Relaxed structures: PtSn with Pb on 3 of 10 Sn sites

The cell and atoms relaxed within their starting symmetry. The learned potential PET-MAD chose the sites of any additives.

The crystal (Pb3Pt10Sn7), relaxed in r2SCAN:
20
Lattice="6.9082 0.0044 0.0376 0.0045 7.2646 0.0025 -0.6079 -3.6299 8.3206" pbc="T T T"
Pt 6.895 7.218 0.05
Pt 3.503 3.74 0.085
Pb 2.372 1.223 0.83
Sn 5.829 2.418 0.85
Pt 4.765 -0.018 1.744
Pt 1.259 3.713 1.682
Sn 3.621 4.865 2.542
Sn 0.17 6.055 2.52
Pt 2.518 -0.013 3.35
Pt 5.939 3.593 3.294
Sn 1.405 2.422 4.124
Sn 4.847 1.208 4.193
Pt 0.281 0.109 4.944
Pt 3.737 3.544 4.956
Pb 6.14 -2.424 5.833
Pb 2.671 -1.211 5.88
Pt 5.089 0.085 6.745
Pt 1.601 3.486 6.656
Sn 0.505 1.199 7.511
Sn 3.966 2.444 7.518
